Relaxed crystal structures

YCuZnAs2 (P3m1), relaxed in r2SCAN:
{"group": "P3m1", "cell": {"a": 4.092, "c": 6.715}, "sites": [["Y", "1a", 0, 0, 0], ["As", "1b", "1/3", "2/3", 0.2691], ["Cu", "1b", "1/3", "2/3", 0.6573], ["As", "1c", "2/3", "1/3", 0.7623], ["Zn", "1c", "2/3", "1/3", 0.394]]}

YCuZnAs2 (P3m1), relaxed in HSEsol:
{"group": "P3m1", "cell": {"a": 4.07, "c": 6.647}, "sites": [["Y", "1a", 0, 0, 0], ["As", "1b", "1/3", "2/3", 0.2664], ["Cu", "1b", "1/3", "2/3", 0.6553], ["As", "1c", "2/3", "1/3", 0.7645], ["Zn", "1c", "2/3", "1/3", 0.3944]]}

LaCuZnP2 (P2/m), relaxed in r2SCAN:
{"group": "P2/m", "cell": {"a": 7.033, "b": 4.05, "c": 6.767, "beta": 91.07}, "sites": [["La", "1a", 0, 0, 0], ["La", "1e", 0.5, 0.5, 0], ["P", "2m", 0.3362, 0, 0.2686], ["P", "2n", 0.8432, 0.5, 0.2731], ["Cu", "2n", 0.1736, 0.5, 0.3649], ["Zn", "2m", 0.6754, 0, 0.3736]]}

LuCuZnAs2 (P3m1), relaxed in r2SCAN:
{"group": "P3m1", "cell": {"a": 4.049, "c": 6.638}, "sites": [["Lu", "1a", 0, 0, 0], ["As", "1b", "1/3", "2/3", 0.2629], ["Cu", "1b", "1/3", "2/3", 0.6537], ["As", "1c", "2/3", "1/3", 0.7695], ["Zn", "1c", "2/3", "1/3", 0.3972]]}

LuCuZnAsP (P3m1), relaxed in r2SCAN:
{"group": "P3m1", "cell": {"a": 3.973, "c": 6.568}, "sites": [["Lu", "1a", 0, 0, 0], ["As", "1b", "1/3", "2/3", 0.2685], ["Cu", "1b", "1/3", "2/3", 0.6746], ["P", "1c", "2/3", "1/3", 0.772], ["Zn", "1c", "2/3", "1/3", 0.4096]]}

ScCuZnAsP (P3m1), relaxed in r2SCAN:
{"group": "P3m1", "cell": {"a": 3.912, "c": 6.448}, "sites": [["Sc", "1a", 0, 0, 0], ["As", "1b", "1/3", "2/3", 0.2609], ["Cu", "1b", "1/3", "2/3", 0.6743], ["P", "1c", "2/3", "1/3", 0.7803], ["Zn", "1c", "2/3", "1/3", 0.4112]]}

LuCu2Zn2P3 (R-3m), relaxed in r2SCAN:
{"group": "R-3m", "cell": {"a": 3.916, "c": 29.637}, "sites": [["Lu", "3a", 0, 0, 0], ["P", "3b", 0, 0, 0.5], ["P", "6c", 0, 0, 0.2796], ["Zn", "6c", 0, 0, 0.2012], ["Cu", "6c", 0, 0, 0.4076]]}

CaLuCuZn3As4 (P3m1), relaxed in r2SCAN:
{"group": "P3m1", "cell": {"a": 4.099, "c": 13.638}, "sites": [["Lu", "1a", 0, 0, 0], ["As", "1b", "1/3", "2/3", 0.1322], ["Zn", "1c", "2/3", "1/3", 0.1948], ["Zn", "1b", "1/3", "2/3", 0.3275], ["As", "1c", "2/3", "1/3", 0.3812], ["Ca", "1a", 0, 0, 0.5216], ["As", "1b", "1/3", "2/3", 0.6501], ["Zn", "1c", "2/3", "1/3", 0.7066], ["Cu", "1b", "1/3", "2/3", 0.8373], ["As", "1c", "2/3", "1/3", 0.8928]]}

YCuZnAsP (P3m1), relaxed in r2SCAN:
{"group": "P3m1", "cell": {"a": 4.027, "c": 6.611}, "sites": [["Y", "1a", 0, 0, 0], ["P", "1b", "1/3", "2/3", 0.2662], ["Cu", "1b", "1/3", "2/3", 0.6345], ["As", "1c", "2/3", "1/3", 0.756], ["Zn", "1c", "2/3", "1/3", 0.3806]]}

LuCuZnAs2 (P2/m), relaxed in r2SCAN:
{"group": "P2/m", "cell": {"a": 7.017, "b": 4.049, "c": 6.613, "beta": 91.2}, "sites": [["Lu", "1a", 0, 0, 0], ["Lu", "1e", 0.5, 0.5, 0], ["As", "2m", 0.3378, 0, 0.2452], ["As", "2n", 0.8412, 0.5, 0.2493], ["Cu", "2n", 0.1743, 0.5, 0.3656], ["Zn", "2m", 0.677, 0, 0.3773]]}

LuCuZnAs2 (Pnma), relaxed in r2SCAN:
{"group": "Pnma", "cell": {"a": 9.69, "b": 3.911, "c": 9.824}, "sites": [["Lu", "4c", 0.2592, 0.25, 0.2949], ["Cu", "4c", 0.0676, 0.25, 0.5664], ["Zn", "4c", 0.0677, 0.25, 0.0529], ["As", "4c", 0.4816, 0.25, 0.7017], ["As", "4c", 0.3108, 0.25, -0.0011]]}
